Relaxed structures: P42/mnm SnO2(100) on Fm-3m NdN(100)

5 cells of SnO2(100) on 6 of NdN(100), with [012] along [01-3]; the film is strained by +2.7% and +1.5% in the plane and −2.6% along its normal. The learned potential PET-MAD placed the film on the substrate, for up to three pairs of terminations. DFT then relaxed up to 6 Å on each side of the interface, with the rest of the substrate held and the rest of the film rigid, and the same atoms of each slab alone.

The interface (54 N, 54 Nd, 80 O and 40 Sn atoms), relaxed in r2SCAN+rVV10:
228
Lattice="3.6376 7.2753 0 -7.2753 7.2753 0 0 0 56" pbc="T T F"
Nd 0.001 0.001 7.139
Nd -3.636 3.639 7.139
Nd 0.002 3.639 7.139
Nd -3.636 7.277 7.139
Nd 0.001 7.277 7.139
Nd -3.636 10.914 7.139
N -1.821 5.45 7.257
N 1.816 5.45 7.257
N -5.459 9.088 7.257
N -1.821 9.088 7.257
N 1.816 9.088 7.257
N -1.821 12.726 7.257
N -0.002 0.002 9.633
N -3.639 3.64 9.633
N -0.001 3.64 9.633
N -3.639 7.278 9.633
N -0.002 7.278 9.633
N -3.639 10.915 9.633
Nd -1.817 1.819 9.735
Nd -5.455 5.456 9.735
Nd -1.817 5.456 9.735
Nd 1.82 5.456 9.735
Nd -5.455 9.094 9.735
Nd -1.817 9.094 9.735
Nd 0 0 12.396
N -1.819 1.819 12.396
Nd -3.638 3.638 12.396
Nd 0 3.638 12.396
N -5.457 5.457 12.396
N -1.819 5.457 12.396
N 1.819 5.457 12.396
Nd -3.638 7.275 12.396
Nd 0 7.275 12.396
N -5.457 9.094 12.396
N -1.819 9.094 12.396
Nd -3.638 10.913 12.396
N 0 0 14.968
Nd -1.819 1.819 14.968
N -3.638 3.638 14.968
N 0 3.638 14.968
Nd -5.456 5.457 14.968
Nd -1.819 5.457 14.968
Nd 1.819 5.457 14.968
N -3.638 7.275 14.968
N 0 7.275 14.968
Nd -5.457 9.094 14.968
Nd -1.819 9.094 14.968
N -3.638 10.913 14.968
Nd 0 0 17.54
N -1.819 1.819 17.54
Nd -3.638 3.638 17.54
Nd 0 3.638 17.54
N -5.457 5.457 17.54
N -1.819 5.457 17.54
N 1.819 5.457 17.54
Nd -3.638 7.275 17.54
Nd 0 7.275 17.54
N -5.457 9.094 17.54
N -1.819 9.094 17.54
Nd -3.638 10.913 17.54
N 0 0 20.112
Nd -1.819 1.819 20.112
N -3.638 3.638 20.112
N 0 3.638 20.112
Nd -5.456 5.457 20.112
Nd -1.819 5.457 20.112
Nd 1.819 5.457 20.112
N -3.638 7.275 20.112
N 0 7.275 20.112
Nd -5.457 9.094 20.112
Nd -1.819 9.094 20.112
N -3.638 10.913 20.112
Nd 0 0 22.684
N -1.819 1.819 22.684
Nd -3.638 3.638 22.684
Nd 0 3.638 22.684
N -5.456 5.457 22.684
N -1.819 5.457 22.684
N 1.819 5.457 22.684
Nd -3.638 7.275 22.684
Nd 0 7.275 22.684
N -5.457 9.094 22.684
N -1.819 9.094 22.684
Nd -3.638 10.913 22.684
N -0.015 0.027 25.202
N 0.005 3.632 25.233
N -3.597 10.925 25.237
N -0.004 10.91 25.203
Nd -1.804 1.83 25.308
Nd -1.814 5.401 25.28
Nd 1.841 5.458 25.306
N 0.013 7.236 25.278
N -3.634 7.261 25.262
Nd -5.48 9.122 25.263
Nd -1.803 9.115 25.25
Nd -1.838 12.738 25.284
N -5.476 5.564 27.65
N -1.795 8.959 27.579
N -5.324 9.113 27.555
N -1.863 5.427 27.651
N 1.861 5.357 27.683
Nd -3.641 7.272 27.717
N 1.693 9.026 27.68
Nd -0.033 7.238 27.799
Nd -3.555 10.933 27.916
Nd -0.019 10.869 28.031
Nd -0.029 0.099 28.056
Nd 0.067 3.682 28.062
O 0.414 2.006 29.7
O -1.886 10.684 29.81
O -0.102 5.728 30.133
O -2.889 4.158 30.329
O 2.817 6.942 30.407
Sn -4.063 9.982 31.23
Sn -1.776 5.488 31.296
Sn 0.129 1.237 31.433
Sn 1.083 6.848 31.365
Sn -1.055 11.444 31.376
O -3.733 5.843 32.095
O -0.842 7.167 32.153
O 1.901 8.593 32.225
O -2.969 11.523 32.222
O 1.317 2.679 32.329
O -1.163 4.172 32.712
O 1.726 5.555 32.739
O -6.277 7.116 32.66
O -3.348 8.599 32.675
O -0.482 10.046 32.726
Sn -4.41 7.07 33.623
Sn -1.52 8.47 33.641
Sn -2.273 2.651 33.678
Sn 0.69 4.037 33.712
Sn -3.652 12.81 33.653
O -5.414 5.473 34.53
O -2.546 6.903 34.538
O -0.412 2.521 34.579
O 0.335 8.362 34.567
O -4.709 11.279 34.587
O -2.923 4.02 35.03
O -0.005 5.45 35.035
O 2.907 6.918 35.007
O -5.107 8.387 35.024
O -2.188 9.831 35.035
Sn 0.311 1.188 35.965
Sn -1.871 5.553 35.965
Sn 1.039 7.009 35.965
Sn -4.054 9.919 35.965
Sn -1.144 11.374 35.965
O 1.354 2.745 36.881
O -3.739 5.655 36.881
O -0.829 7.11 36.881
O 2.082 8.565 36.881
O -3.011 11.475 36.881
O -1.193 4.203 37.365
O 1.717 5.658 37.365
O -6.285 7.113 37.365
O -3.375 8.568 37.365
O -0.465 10.023 37.365
Sn -2.235 2.643 38.279
Sn 0.675 4.098 38.279
Sn -4.418 7.008 38.279
Sn -1.507 8.463 38.279
Sn -3.69 12.829 38.279
O -0.367 2.541 39.194
O -2.55 6.907 39.194
O 0.361 8.362 39.194
O -4.732 11.272 39.194
O -1.822 12.727 39.194
O -2.912 3.995 39.68
O -0.002 5.45 39.68
O 2.908 6.905 39.68
O -5.095 8.36 39.68
O -2.185 9.815 39.68
Sn 0.311 1.188 40.593
Sn -1.871 5.553 40.593
Sn 1.039 7.009 40.593
Sn -4.054 9.919 40.593
Sn -1.144 11.374 40.593
O 1.354 2.745 41.51
O -3.739 5.655 41.51
O -0.829 7.11 41.51
O 2.082 8.565 41.51
O -3.011 11.475 41.51
O -1.193 4.203 41.994
O 1.717 5.658 41.994
O -6.285 7.113 41.994
O -3.375 8.568 41.994
O -0.465 10.023 41.994
Sn -2.235 2.643 42.908
Sn 0.675 4.098 42.908
Sn -4.418 7.008 42.908
Sn -1.507 8.463 42.908
Sn -3.69 12.829 42.908
O -0.368 2.549 43.822
O -2.55 6.914 43.822
O 0.36 8.369 43.822
O -4.733 11.279 43.822
O -1.823 12.734 43.822
O -2.913 3.999 44.308
O -0.003 5.454 44.308
O 2.907 6.909 44.308
O -5.096 8.364 44.308
O -2.185 9.819 44.308
Sn 0.309 1.189 45.218
Sn -1.873 5.554 45.218
Sn 1.037 7.01 45.218
Sn -4.056 9.92 45.218
Sn -1.146 11.375 45.218
O 1.34 2.766 46.115
O -3.753 5.676 46.115
O -0.843 7.131 46.115
O 2.067 8.587 46.115
O -3.025 11.497 46.115
O -1.244 4.299 46.693
O 1.666 5.754 46.693
O -6.337 7.209 46.693
O -3.427 8.664 46.693
O -0.517 10.119 46.693
Sn -2.209 2.586 47.559
Sn 0.701 4.041 47.559
Sn -4.392 6.951 47.559
Sn -1.482 8.406 47.559
Sn -3.665 12.771 47.559
O -0.499 2.801 48.589
O -5.591 5.711 48.589
O -2.681 7.166 48.589
O 0.229 8.621 48.589
O -4.864 11.531 48.589

The strained slab of P42/mnm SnO2(100) alone (80 O and 40 Sn atoms), relaxed in r2SCAN+rVV10:
120
Lattice="3.6376 7.2753 0 -7.2753 7.2753 0 0 0 32" pbc="T T F"
O -3.012 4.216 6.861
O -0.101 5.671 6.861
O 2.809 7.127 6.861
O -5.194 8.581 6.861
O -2.284 10.037 6.861
Sn 0.365 1.101 7.886
Sn -1.818 5.467 7.886
Sn 1.092 6.921 7.886
Sn -4 9.832 7.886
Sn -1.09 11.287 7.886
O 1.325 2.821 8.749
O -0.858 7.186 8.75
O 2.052 8.641 8.75
O -3.041 11.552 8.749
O -3.768 5.731 8.75
O -1.182 4.196 9.327
O 1.728 5.651 9.327
O -6.275 7.106 9.327
O -3.365 8.561 9.327
O -0.454 10.016 9.327
Sn -2.211 2.617 10.226
Sn 0.699 4.072 10.226
Sn -4.394 6.982 10.226
Sn -1.484 8.437 10.226
Sn -3.666 12.803 10.226
O -0.341 2.515 11.135
O -2.524 6.88 11.135
O 0.386 8.335 11.135
O -4.707 11.246 11.135
O -1.796 12.701 11.135
O -2.89 3.975 11.615
O 0.02 5.43 11.614
O 2.93 6.885 11.615
O -5.073 8.34 11.615
O -2.163 9.795 11.615
Sn 0.335 1.161 12.528
Sn -1.847 5.526 12.528
Sn 1.063 6.981 12.528
Sn -4.03 9.891 12.528
Sn -1.12 11.346 12.528
O -3.714 5.628 13.444
O -0.804 7.083 13.444
O 2.106 8.538 13.444
O -5.897 9.993 13.444
O -2.987 11.448 13.444
O -1.168 4.176 13.929
O 1.742 5.631 13.929
O -6.261 7.086 13.929
O -3.351 8.541 13.929
O -0.441 9.996 13.929
Sn -2.211 2.616 14.842
Sn 0.699 4.071 14.842
Sn -4.393 6.981 14.842
Sn -1.483 8.436 14.842
Sn -3.666 12.801 14.842
O -0.343 2.514 15.757
O -2.525 6.879 15.757
O 0.385 8.334 15.757
O -4.708 11.244 15.757
O -1.798 12.699 15.757
O -2.888 3.967 16.243
O 0.022 5.423 16.243
O 2.932 6.878 16.243
O -5.071 8.333 16.243
O -2.161 9.788 16.243
Sn 0.335 1.161 17.157
Sn -1.847 5.526 17.157
Sn 1.063 6.981 17.157
Sn -4.03 9.891 17.157
Sn -1.12 11.346 17.157
O -3.714 5.628 18.073
O -0.804 7.083 18.073
O 2.106 8.538 18.073
O -5.897 9.993 18.073
O -2.987 11.448 18.073
O -1.168 4.176 18.558
O 1.742 5.631 18.558
O -6.261 7.086 18.558
O -3.351 8.541 18.558
O -0.441 9.996 18.558
Sn -2.211 2.616 19.471
Sn 0.699 4.071 19.471
Sn -4.393 6.981 19.471
Sn -1.483 8.436 19.471
Sn -3.666 12.801 19.471
O -0.344 2.521 20.386
O -2.526 6.886 20.386
O 0.384 8.341 20.386
O -4.709 11.251 20.386
O -1.799 12.707 20.386
O -2.889 3.971 20.871
O 0.021 5.426 20.871
O 2.932 6.881 20.871
O -5.071 8.336 20.871
O -2.161 9.791 20.871
Sn 0.333 1.162 21.781
Sn -1.849 5.527 21.781
Sn 1.061 6.982 21.781
Sn -4.032 9.892 21.781
Sn -1.122 11.347 21.781
O 1.364 2.739 22.679
O -3.729 5.649 22.679
O -0.818 7.104 22.679
O 2.092 8.559 22.679
O -3.001 11.469 22.679
O -1.22 4.272 23.256
O 1.69 5.727 23.256
O -6.313 7.182 23.256
O -3.403 8.637 23.256
O -0.492 10.092 23.256
Sn -2.185 2.558 24.122
Sn 0.725 4.013 24.122
Sn -4.368 6.924 24.122
Sn -1.458 8.379 24.122
Sn -3.64 12.744 24.122
O -0.475 2.773 25.152
O -5.567 5.683 25.152
O -2.657 7.138 25.152
O 0.253 8.594 25.152
O -4.84 11.504 25.152
